Relaxed point defects in SrTi2O5 (Cmcm)

Each is one defect in a periodic cell, named by the atoms that it adds and removes. Nearby atoms may have rearranged, and its site needn't be the most stable one. Unless it was free, the lattice is the bulk crystal's, which may come from another functional.

Al in place of one Ti atom (AlO50Sr10Ti19, charge +1), loosely relaxed in r2SCAN:
80
Lattice="0 0 -10.0269 0 10.0517 0 9.6823 5.0259 0" pbc="T T T"
O 1.922 3.242 -9.88
Al 0.004 3.437 -9.886
O 7.763 8.267 -9.888
O 5.793 3.256 -9.683
O 3.892 8.285 -9.683
O 0 8.278 -9.628
Ti 3.819 3.615 -9.478
Ti 5.865 8.641 -9.476
Ti 1.969 8.642 -9.421
Ti 7.717 13.67 -9.423
O 3.829 5.419 -8.935
O 7.735 5.451 -8.927
O 5.853 10.448 -8.935
O 1.943 10.477 -8.926
O 9.678 9.284 -8.296
Sr 1.894 5.734 -7.573
Sr 7.785 10.764 -7.57
O 3.768 3.197 -7.521
Sr 5.771 5.768 -7.543
Sr 9.681 5.764 -7.537
O 1.96 8.215 -7.525
O 5.921 8.228 -7.524
Sr 3.91 10.789 -7.543
O 7.729 13.243 -7.524
O 0.007 3.205 -7.271
O 3.813 5.463 -6.138
O 7.73 5.494 -6.149
O 1.948 10.518 -6.148
O 5.867 10.492 -6.137
O 9.681 10.509 -6.058
Ti 3.871 3.646 -5.627
Ti 1.972 8.677 -5.623
Ti 5.816 8.677 -5.623
Ti 7.715 13.705 -5.624
O 5.785 3.318 -5.387
O 3.9 8.344 -5.39
O 0.001 8.351 -5.411
Ti 0.004 3.664 -5.333
O 1.938 3.324 -5.192
O 7.746 8.348 -5.196
O 1.94 6.827 -4.699
O 5.78 6.774 -4.698
O 3.903 11.799 -4.699
O 7.744 11.854 -4.699
O 0.001 1.76 -4.641
Ti 1.998 1.409 -4.461
Ti 7.681 6.437 -4.462
Ti 9.68 11.582 -4.514
Ti 3.854 6.423 -4.426
Ti 5.825 11.452 -4.425
O 3.883 4.634 -3.907
O 7.725 4.602 -3.949
O 1.965 9.627 -3.948
O 5.805 9.659 -3.906
O 0.002 4.741 -3.781
Sr 0.003 9.717 -2.571
O 1.967 1.77 -2.526
Sr 1.968 4.244 -2.468
Sr 5.829 4.282 -2.521
O 7.712 6.798 -2.526
O 3.818 6.857 -2.494
O 0.001 7.166 -2.549
Sr 3.859 9.307 -2.519
Sr 7.719 9.274 -2.465
O 5.86 11.884 -2.496
O 7.762 4.544 -1.104
O 3.902 4.597 -1.118
O 1.927 9.569 -1.104
O 5.785 9.623 -1.117
O 0.005 4.845 -0.936
Ti 9.68 11.725 -0.829
Ti 2.004 1.351 -0.6
Ti 3.85 6.424 -0.596
Ti 7.674 6.38 -0.601
Ti 5.829 11.45 -0.595
O 0.002 1.722 -0.435
O 1.898 6.748 -0.259
O 5.785 6.722 -0.334
O 3.897 11.746 -0.336
O 7.786 11.772 -0.267

Al in place of one Ti atom (AlO50Sr10Ti19, charge +3), loosely relaxed in r2SCAN:
80
Lattice="0 0 -10.0269 0 10.0517 0 9.6823 5.0259 0" pbc="T T T"
O 9.606 6.675 -10.001
O 7.735 8.392 -9.818
O 5.804 3.343 -9.736
O 3.865 8.342 -9.714
O 9.673 13.378 -9.62
Ti 2.018 8.675 -9.515
Ti 5.816 8.677 -9.47
Ti 4.002 3.709 -9.413
O 9.62 10.214 -9.396
Ti 7.693 13.735 -9.386
O 1.908 3.339 -9.309
Al 9.512 8.406 -9.317
O 5.683 10.532 -8.954
O 7.598 5.446 -8.881
O 3.96 5.518 -8.907
O 2.013 10.444 -8.865
Sr 1.854 5.467 -7.729
Sr 7.739 10.718 -7.738
O 5.828 8.335 -7.567
O 3.851 3.245 -7.535
Sr 9.661 5.665 -7.538
O 1.922 8.025 -7.536
O 9.548 8.19 -7.506
O 7.777 13.208 -7.517
Sr 5.782 5.922 -7.39
Sr 3.884 10.827 -7.384
O 9.609 10.511 -6.211
O 7.767 5.431 -6.108
O 3.759 5.509 -6.127
O 5.899 10.527 -6.12
Ti 1.937 8.239 -5.751
O 1.898 10.215 -5.804
Ti 9.569 8.599 -5.661
Ti 3.897 3.707 -5.619
Ti 5.842 8.734 -5.596
Ti 7.72 13.695 -5.635
O 5.813 3.311 -5.389
O 1.912 3.402 -5.377
O 7.695 8.299 -5.372
O 3.864 8.275 -5.34
O 9.678 13.275 -5.326
O 0 1.799 -4.758
O 3.844 11.842 -4.769
O 5.829 6.756 -4.677
O 1.88 6.703 -4.593
Ti 9.56 11.363 -4.582
O 7.723 11.837 -4.56
Ti 3.976 6.437 -4.414
Ti 7.756 6.424 -4.365
Ti 5.801 11.504 -4.411
Ti 1.928 1.779 -4.324
O 1.907 9.858 -4.348
O 9.599 9.6 -3.952
O 3.943 4.615 -3.908
O 7.737 4.629 -3.883
O 5.83 9.653 -3.904
Sr 0.023 9.16 -2.659
O 1.906 1.892 -2.572
Sr 1.932 4.807 -2.585
Sr 3.827 9.389 -2.613
O 3.808 6.894 -2.52
O 7.835 6.918 -2.498
O 5.732 11.899 -2.53
Sr 5.817 4.289 -2.424
Sr 7.756 9.424 -2.388
O 9.654 11.638 -2.298
O 3.81 4.645 -1.079
O 7.867 4.62 -1.112
O 1.874 9.712 -1.148
O 5.716 9.671 -1.138
O 1.365 3.436 -0.661
Ti 7.762 6.409 -0.594
Ti 3.91 6.461 -0.58
Ti 5.732 11.464 -0.594
Ti 1.902 1.467 -0.513
Ti 9.629 11.687 -0.47
O 5.816 6.808 -0.394
O 3.779 11.917 -0.36
O 1.939 6.819 -0.302
O 7.666 11.828 -0.292

Al in place of one Ti atom (AlO50Sr10Ti19, atomic moments summing to 0.9 μB), relaxed in r2SCAN:
80
Lattice="0 0 -10.0269 0 10.0517 0 9.6823 5.0259 0" pbc="T T T"
O 5.808 3.288 -9.707
O 0.002 8.283 -9.663
O 3.878 8.319 -9.708
O 1.932 3.293 -9.643
O 7.755 8.323 -9.648
Al 0.003 3.487 -9.398
Ti 3.812 3.632 -9.439
Ti 1.987 8.658 -9.43
Ti 5.874 8.655 -9.442
Ti 7.7 13.685 -9.428
O 0.001 5.319 -9.06
O 7.694 5.445 -8.909
O 3.888 5.463 -8.924
O 1.986 10.47 -8.909
O 5.796 10.491 -8.925
Sr 1.924 5.719 -7.591
Sr 9.681 5.72 -7.559
Sr 7.76 10.741 -7.59
O 0.001 3.163 -7.506
O 3.883 3.214 -7.508
Sr 5.784 5.786 -7.478
O 1.944 8.199 -7.515
O 5.805 8.246 -7.51
Sr 3.899 10.804 -7.479
O 7.749 13.222 -7.517
O 0 5.454 -6.157
O 7.754 5.445 -6.124
O 3.821 5.46 -6.116
O 1.926 10.472 -6.123
O 5.861 10.489 -6.115
Ti 0.004 3.579 -5.664
Ti 3.867 3.636 -5.602
Ti 1.946 8.654 -5.611
Ti 5.823 8.665 -5.6
Ti 7.743 13.682 -5.612
O 1.938 3.282 -5.344
O 5.811 3.287 -5.347
O 0.002 8.321 -5.339
O 3.875 8.313 -5.346
O 7.746 8.308 -5.343
O 0.001 1.744 -4.69
O 1.928 6.781 -4.651
O 5.808 6.767 -4.691
O 3.876 11.795 -4.689
O 7.76 11.806 -4.648
Ti 9.681 11.423 -4.486
Ti 1.942 1.405 -4.421
Ti 3.862 6.432 -4.418
Ti 7.736 6.432 -4.42
Ti 5.818 11.459 -4.415
O 0.001 4.618 -3.912
O 3.878 4.609 -3.898
O 7.724 4.617 -3.907
O 1.965 9.642 -3.907
O 5.811 9.635 -3.897
Sr 0.004 9.344 -2.566
O 1.905 1.847 -2.497
Sr 1.928 4.315 -2.496
Sr 5.813 4.3 -2.479
O 0.005 6.865 -2.47
O 3.876 6.863 -2.504
O 7.772 6.873 -2.499
Sr 3.874 9.324 -2.478
Sr 7.76 9.342 -2.489
O 5.806 11.889 -2.506
O 3.861 4.612 -1.103
O 7.791 4.622 -1.098
O 1.899 9.644 -1.099
O 5.826 9.638 -1.102
O 0.006 4.632 -0.969
Ti 1.934 1.41 -0.574
Ti 3.876 6.439 -0.585
Ti 7.749 6.44 -0.572
Ti 5.805 11.464 -0.582
Ti 9.681 11.585 -0.633
O 3.86 11.813 -0.353
O 1.952 6.785 -0.327
O 5.824 6.788 -0.346
O 7.736 11.812 -0.335
O 0.002 1.798 -0.217

Al in place of one Ti atom (AlO50Sr10Ti19, charge +2, atomic moments summing to 0.9 μB), loosely relaxed in r2SCAN:
80
Lattice="0 0 -10.0269 0 10.0517 0 9.6823 5.0259 0" pbc="T T T"
Al 0.003 3.361 -9.951
O 1.891 3.254 -9.875
O 7.79 8.28 -9.89
O 5.781 3.263 -9.658
O 3.902 8.292 -9.659
O 9.68 13.355 -9.663
Ti 3.816 3.635 -9.463
Ti 2.009 8.656 -9.455
Ti 5.865 8.66 -9.46
Ti 7.676 13.687 -9.462
O 7.732 5.472 -8.955
O 1.951 10.496 -8.952
O 3.819 5.442 -8.929
O 5.863 10.469 -8.927
O 9.655 8.964 -8.197
Sr 0.003 0.338 -7.556
Sr 1.914 5.776 -7.552
O 3.762 3.209 -7.528
Sr 5.785 5.778 -7.542
O 1.914 8.248 -7.534
O 5.927 8.236 -7.533
Sr 3.892 10.804 -7.54
Sr 7.767 10.814 -7.546
O 7.767 13.283 -7.532
O 0.047 2.976 -7.282
O 0.001 5.413 -6.058
O 3.82 5.479 -6.148
O 7.745 5.508 -6.138
O 1.936 10.533 -6.137
O 5.859 10.505 -6.148
Ti 3.862 3.657 -5.638
Ti 1.998 8.697 -5.609
Ti 5.826 8.685 -5.638
Ti 7.692 13.722 -5.611
O 5.781 3.337 -5.38
O -0.001 8.344 -5.419
O 3.903 8.366 -5.385
O 1.908 3.321 -5.256
O 7.779 8.348 -5.269
Ti 0.002 3.675 -5.199
O 1.934 6.833 -4.723
O 5.78 6.793 -4.713
O 3.904 11.815 -4.712
O 7.751 11.857 -4.722
O 0.001 1.787 -4.522
Ti 7.689 6.45 -4.452
Ti 9.681 11.613 -4.523
Ti 1.993 1.421 -4.448
Ti 3.853 6.42 -4.434
Ti 5.825 11.447 -4.432
O 3.844 4.628 -3.922
O 7.736 4.617 -3.943
O 1.951 9.638 -3.942
O 5.845 9.65 -3.922
O 0.002 4.75 -3.717
Sr 5.803 4.27 -2.566
Sr 3.877 9.301 -2.565
O 9.681 12.182 -2.563
O 2.026 1.809 -2.531
O 3.814 6.849 -2.502
O 7.656 6.835 -2.531
Sr 0.007 9.721 -2.545
O 5.867 11.872 -2.505
Sr 1.989 4.296 -2.412
Sr 7.7 9.326 -2.411
O 3.931 4.604 -1.105
O 7.714 4.554 -1.13
O 1.971 9.577 -1.127
O 5.754 9.631 -1.105
O 0.004 4.87 -0.835
Ti 0 6.736 -0.821
Ti 2.024 1.353 -0.621
Ti 3.868 6.43 -0.596
Ti 7.653 6.387 -0.624
Ti 5.81 11.455 -0.593
O 0.002 1.7 -0.546
O 1.9 6.772 -0.26
O 5.779 6.757 -0.324
O 3.902 11.784 -0.328
O 7.784 11.794 -0.266

Al in place of one Ti atom (AlO100Sr20Ti39, charge -1), relaxed in r2SCAN:
160
Lattice="7.7458 0 10.0269 -7.7458 -10.0517 0 3.8729 -10.0517 -10.0269" pbc="T T T"
O 0.005 -14.645 -8.929
Sr -1.955 -14.375 -7.557
Sr 3.876 -9.266 -7.555
O -3.87 -16.89 -7.52
O 0.01 -16.9 -7.519
Sr 1.931 -14.355 -7.521
O 1.933 -11.889 -7.524
O -3.873 -14.636 -6.129
O -0.017 -14.648 -6.125
O 1.954 -9.63 -6.127
O 5.796 -9.629 -6.123
Ti -3.871 -16.483 -5.681
Ti -0.006 -16.469 -5.609
Ti -1.94 -11.459 -5.608
Ti 1.946 -11.451 -5.612
Ti 5.802 -11.449 -5.609
O 1.934 -16.83 -5.35
O -1.931 -16.822 -5.344
O 0.003 -11.786 -5.341
O 3.875 -11.807 -5.336
O 1.934 -6.773 -5.347
O -0.001 -18.365 -4.683
O -1.935 -13.327 -4.673
O 1.935 -13.34 -4.701
O 0.003 -8.32 -4.692
O 3.876 -8.299 -4.694
Ti -3.872 -13.697 -4.426
Ti 0.002 -13.677 -4.425
Ti 3.872 -13.697 -4.414
Ti 1.952 -8.658 -4.427
Ti 5.801 -8.656 -4.422
O -3.872 -15.495 -3.92
O 0.012 -15.496 -3.907
O 3.872 -15.533 -3.923
O -1.948 -10.479 -3.904
O 1.95 -10.479 -3.908
O 5.809 -10.478 -3.903
O 1.96 -18.261 -2.498
Sr -1.938 -15.815 -2.523
Sr 1.954 -15.792 -2.493
O 3.871 -13.311 -2.532
O -3.872 -13.237 -2.497
O 0.003 -13.234 -2.51
Sr 3.877 -10.862 -2.497
Sr -3.883 -10.777 -2.485
Sr 0 -10.77 -2.512
Sr 7.753 -10.76 -2.482
O -1.934 -8.22 -2.507
O 1.935 -8.223 -2.511
O 5.817 -8.219 -2.507
Sr 1.94 -5.766 -2.522
O 3.874 -15.556 -1.08
O -0.009 -15.497 -1.115
O -5.843 -10.453 -1.098
O -1.935 -10.469 -1.107
O 1.943 -10.483 -1.112
O 5.8 -10.473 -1.106
O 9.717 -10.451 -1.099
O 0.008 -5.452 -1.116
O 3.873 -5.45 -1.115
Ti 1.957 -18.673 -0.562
Ti -3.873 -13.678 -0.597
Ti 0 -13.678 -0.593
Ti 7.744 -13.677 -0.595
Ti 1.942 -8.658 -0.594
Ti -5.83 -8.622 -0.564
Ti -1.941 -8.639 -0.586
Ti 5.81 -8.644 -0.586
Ti 0 -3.632 -0.592
Ti 3.874 -13.762 -0.534
O -1.939 -13.325 -0.328
O 1.931 -13.334 -0.335
O 5.817 -13.328 -0.339
O -3.887 -8.295 -0.339
O 0.002 -8.321 -0.337
O 3.874 -8.314 -0.329
O 7.759 -8.3 -0.335
O -1.932 -3.275 -0.338
O 1.936 -3.28 -0.327
O 3.873 -18.277 -0.216
O -3.877 -11.786 0.315
O -0.003 -11.787 0.329
O 3.875 -11.799 0.344
O 7.752 -11.783 0.311
O -1.933 -6.774 0.307
O 1.939 -6.778 0.32
O 5.804 -6.778 0.317
O 0.002 -1.748 0.338
O 1.933 -16.792 0.364
O 5.811 -16.793 0.363
Al 3.875 -16.479 0.564
Ti 1.947 -11.459 0.586
Ti 5.803 -11.453 0.586
Ti -1.936 -11.444 0.584
Ti 9.684 -11.444 0.584
Ti -3.924 -6.42 0.581
Ti -0.008 -6.432 0.578
Ti 3.887 -6.424 0.584
Ti 7.795 -6.423 0.58
Ti 1.936 -1.39 0.587
O -0.003 -14.651 1.101
O 3.876 -14.681 1.092
O -5.79 -9.623 1.116
O -1.947 -9.619 1.107
O 1.939 -9.635 1.103
O 5.818 -9.627 1.107
O 9.667 -9.624 1.116
O -0.005 -4.608 1.102
O 3.878 -4.601 1.104
Sr 1.958 -14.38 2.467
O -1.94 -11.88 2.504
O 1.928 -11.898 2.505
O 5.821 -11.892 2.504
Sr -3.869 -9.306 2.524
Sr 0.002 -9.334 2.502
Sr 3.874 -9.319 2.501
Sr 7.743 -9.317 2.521
O -0.004 -6.875 2.491
O 3.878 -6.86 2.505
O 7.732 -6.856 2.512
Sr 1.937 -4.295 2.499
Sr 5.817 -4.296 2.505
O 1.938 -1.833 2.505
O -1.931 -9.628 3.91
O 1.939 -9.633 3.905
O 5.802 -9.633 3.906
O 0.002 -4.618 3.895
O 3.876 -4.603 3.901
O 7.763 -4.6 3.9
Ti 1.944 -11.457 4.415
Ti -1.939 -11.448 4.423
Ti -0.001 -6.434 4.41
Ti 3.874 -6.422 4.422
Ti 7.753 -6.427 4.415
O -0.001 -11.791 4.688
O 3.873 -11.795 4.667
O 1.939 -6.78 4.672
O 5.808 -6.772 4.692
O 3.87 -1.74 4.677
O 0.001 -8.32 5.336
O 1.939 -3.288 5.33
O 5.811 -3.284 5.331
O 1.935 -13.328 5.358
O 3.871 -8.308 5.352
Ti 1.935 -8.655 5.611
Ti 5.809 -8.659 5.604
Ti -1.937 -8.647 5.613
Ti 3.868 -3.624 5.602
Ti 7.75 -3.632 5.596
O -1.947 -10.473 6.123
O 1.945 -10.475 6.121
O 7.742 -5.451 6.116
O 3.864 -5.446 6.121
Sr -0.001 -10.797 7.498
O 1.91 -8.213 7.529
Sr 5.81 -5.76 7.516
Sr 1.915 -5.748 7.528
O 3.878 -3.178 7.51
O 7.744 -3.197 7.518
O 3.873 -5.442 8.909

One interstitial Cu atom (CuO50Sr10Ti20, charge +1), loosely relaxed in r2SCAN:
81
Lattice="0 0 -10.0269 0 10.0517 0 9.6823 5.0259 0" pbc="T T T"
O 3.873 8.305 -9.874
O 1.939 3.294 -9.669
O 5.808 3.293 -9.667
O 0.009 8.298 -9.685
O 7.738 8.297 -9.691
Ti 3.875 3.656 -9.487
Ti 1.909 8.645 -9.495
Ti 5.837 8.645 -9.499
Ti 9.677 8.644 -9.447
Ti 7.757 13.67 -9.447
O 3.873 5.523 -8.953
O 7.771 5.449 -8.932
O 1.962 10.42 -8.909
O 5.779 10.42 -8.91
O 9.653 10.472 -8.932
Sr 0.003 0.763 -7.522
O 0.029 3.217 -7.521
O 3.87 3.353 -7.523
Sr 1.913 5.494 -7.524
Sr 5.831 5.491 -7.522
Cu 3.873 7.983 -7.528
O 2.001 8.054 -7.527
O 5.745 8.053 -7.525
Sr 7.737 10.815 -7.522
Sr 3.871 11.019 -7.523
O 7.722 13.27 -7.522
O 7.771 5.448 -6.112
O 3.871 5.522 -6.094
O 1.962 10.419 -6.136
O 5.779 10.418 -6.136
O 9.654 10.472 -6.111
Ti 3.878 3.656 -5.56
Ti 9.677 8.641 -5.596
Ti 7.757 13.67 -5.596
Ti 1.911 8.649 -5.543
Ti 5.838 8.647 -5.548
O 1.939 3.292 -5.371
O 5.808 3.292 -5.378
O 0.009 8.298 -5.358
O 7.738 8.297 -5.355
O 3.874 8.304 -5.179
O 0.025 1.741 -4.709
O 3.873 11.804 -4.731
O 7.723 11.794 -4.71
O 1.913 6.752 -4.62
O 5.835 6.751 -4.621
Ti 1.929 1.403 -4.424
Ti 0.004 6.401 -4.423
Ti 3.871 6.437 -4.406
Ti 7.739 6.402 -4.424
Ti 5.814 11.454 -4.424
O 0.005 4.579 -3.911
O 3.875 4.579 -3.903
O 7.742 4.577 -3.912
O 1.913 9.633 -3.894
O 5.837 9.635 -3.895
O 1.967 1.83 -2.512
Sr 1.936 4.307 -2.51
Sr 5.812 4.311 -2.508
O 3.872 6.829 -2.51
O 7.818 6.823 -2.508
Sr 3.874 9.294 -2.507
Sr 7.772 9.284 -2.509
O 5.775 11.885 -2.511
O 9.608 11.851 -2.508
Sr 9.658 14.314 -2.508
O 0.007 4.58 -1.106
O 3.874 4.579 -1.116
O 7.744 4.578 -1.105
O 1.911 9.635 -1.123
O 5.838 9.636 -1.124
Ti 1.929 1.399 -0.59
Ti 0.005 6.402 -0.595
Ti 3.871 6.438 -0.615
Ti 7.742 6.402 -0.595
Ti 5.815 11.453 -0.59
O 1.913 6.751 -0.397
O 5.836 6.753 -0.397
O 0.026 1.741 -0.309
O 3.873 11.805 -0.289
O 7.722 11.795 -0.31

One interstitial Cu atom (CuO50Sr10Ti20, charge +3), loosely relaxed in r2SCAN:
81
Lattice="0 0 -10.0269 0 10.0517 0 9.6823 5.0259 0" pbc="T T T"
O 1.939 3.329 -9.739
O 7.783 8.356 -9.74
O 5.808 3.315 -9.638
O 3.914 8.331 -9.633
Ti 0.022 3.714 -9.487
Ti 3.873 3.677 -9.459
Ti 2.066 8.683 -9.519
Ti 5.839 8.701 -9.457
Ti 7.651 13.686 -9.531
O 0.024 8.28 -9.376
O 0.015 5.522 -8.971
O 3.887 5.49 -8.959
O 5.827 10.513 -8.959
O 7.74 5.445 -8.912
O 1.975 10.461 -8.912
Sr 0.014 0.98 -7.54
O 3.784 3.29 -7.524
O 0.02 3.361 -7.536
Sr 1.969 5.492 -7.532
Sr 5.782 5.873 -7.531
Cu 0.019 8.017 -7.538
O 1.838 8.04 -7.528
O 5.937 8.31 -7.525
Sr 7.745 10.522 -7.535
Sr 3.931 10.905 -7.533
O 7.881 13.07 -7.54
O 7.743 5.436 -6.157
O 1.969 10.472 -6.161
O 0.014 5.524 -6.094
O 3.884 5.496 -6.104
O 5.829 10.514 -6.104
O 0.013 8.272 -5.696
Ti 0.017 3.72 -5.578
Ti 3.881 3.676 -5.607
Ti 5.847 8.693 -5.607
Ti 2.065 8.662 -5.541
Ti 7.653 13.703 -5.546
O 5.808 3.313 -5.425
O 3.909 8.345 -5.422
O 1.935 3.337 -5.325
O 7.784 8.35 -5.325
O 0.022 1.763 -4.731
O 5.846 6.803 -4.697
O 3.872 11.833 -4.703
O 1.957 6.851 -4.628
O 7.757 11.865 -4.627
Ti 1.965 1.425 -4.518
Ti 7.761 6.453 -4.476
Ti 3.898 6.438 -4.402
Ti 0.016 6.468 -4.352
Ti 5.842 11.455 -4.404
O 1.914 9.603 -3.955
O 3.907 4.637 -3.902
O 7.805 4.563 -3.947
O 0.016 4.689 -3.866
O 5.83 9.655 -3.901
O 1.923 1.739 -2.507
Sr 1.981 4.193 -2.529
Sr 5.86 4.375 -2.517
O 7.797 6.758 -2.534
O 3.96 6.913 -2.518
O 0.012 7.062 -2.518
Sr 7.747 9.213 -2.509
Sr 3.863 9.401 -2.529
Sr 0.02 9.657 -2.517
O 5.757 11.938 -2.515
O 0.029 4.69 -1.172
O 3.901 4.627 -1.134
O 7.805 4.57 -1.089
O 1.922 9.594 -1.092
O 5.819 9.654 -1.133
Ti 0.037 6.466 -0.68
Ti 1.968 1.434 -0.576
Ti 3.891 6.437 -0.638
Ti 5.83 11.463 -0.642
Ti 7.758 6.448 -0.532
O 1.963 6.835 -0.412
O 7.761 11.871 -0.398
O 0.019 1.763 -0.307
O 5.849 6.802 -0.344
O 3.876 11.833 -0.336

One interstitial Cu atom (CuO50Sr10Ti20, charge +2, atomic moments summing to 0.9 μB), loosely relaxed in r2SCAN:
81
Lattice="0 0 -10.0269 0 10.0517 0 9.6823 5.0259 0" pbc="T T T"
O 1.939 3.332 -9.724
O 5.809 3.31 -9.668
O 3.912 8.332 -9.668
O 7.78 8.354 -9.728
Ti 0.018 3.719 -9.487
Ti 3.883 3.669 -9.457
O 0.027 8.282 -9.517
Ti 2.041 8.677 -9.507
Ti 5.832 8.694 -9.456
Ti 7.68 13.679 -9.508
O 0.015 5.533 -8.963
O 3.902 5.487 -8.953
O 5.81 10.509 -8.954
O 7.756 5.444 -8.913
O 1.956 10.465 -8.915
Sr 0.014 0.981 -7.538
O 3.803 3.273 -7.525
O 0.018 3.367 -7.535
Sr 1.985 5.533 -7.531
Sr 5.802 5.848 -7.529
Cu 0.044 7.998 -7.549
O 1.936 8.074 -7.529
O 5.917 8.294 -7.526
Sr 7.728 10.565 -7.534
Sr 3.911 10.88 -7.534
O 7.826 13.102 -7.54
O 7.76 5.44 -6.154
O 1.954 10.472 -6.158
O 0.014 5.536 -6.104
O 3.9 5.489 -6.107
O 5.81 10.509 -6.109
Ti 0.017 3.726 -5.579
Ti 3.891 3.669 -5.602
O 0.02 8.274 -5.571
Ti 2.045 8.657 -5.562
Ti 5.838 8.69 -5.604
Ti 7.685 13.697 -5.563
O 5.812 3.31 -5.396
O 3.912 8.339 -5.388
O 1.937 3.339 -5.336
O 7.781 8.354 -5.335
O 0.019 1.769 -4.729
O 5.849 6.799 -4.699
O 3.865 11.831 -4.702
O 1.97 6.833 -4.631
O 7.746 11.849 -4.631
Ti 1.956 1.42 -4.502
Ti 7.763 6.448 -4.468
Ti 3.898 6.438 -4.407
Ti 0.015 6.495 -4.369
Ti 5.832 11.461 -4.41
O 3.898 4.631 -3.9
O 7.784 4.58 -3.943
O 0.016 4.694 -3.881
O 1.936 9.617 -3.949
O 5.833 9.655 -3.902
O 1.912 1.761 -2.511
Sr 1.968 4.216 -2.526
Sr 5.849 4.356 -2.514
O 7.799 6.782 -2.529
O 3.967 6.902 -2.516
O 0.012 7.042 -2.52
Sr 7.753 9.238 -2.512
Sr 3.872 9.38 -2.526
Sr 0.019 9.592 -2.522
O 5.745 11.928 -2.516
O 0.023 4.689 -1.158
O 3.891 4.626 -1.13
O 7.787 4.583 -1.093
O 1.942 9.612 -1.1
O 5.825 9.653 -1.131
Ti 0.03 6.487 -0.668
Ti 1.959 1.43 -0.579
Ti 3.892 6.438 -0.629
Ti 5.826 11.465 -0.633
Ti 7.761 6.441 -0.547
O 1.97 6.821 -0.41
O 7.748 11.852 -0.4
O 0.017 1.768 -0.31
O 5.852 6.799 -0.337
O 3.869 11.83 -0.33
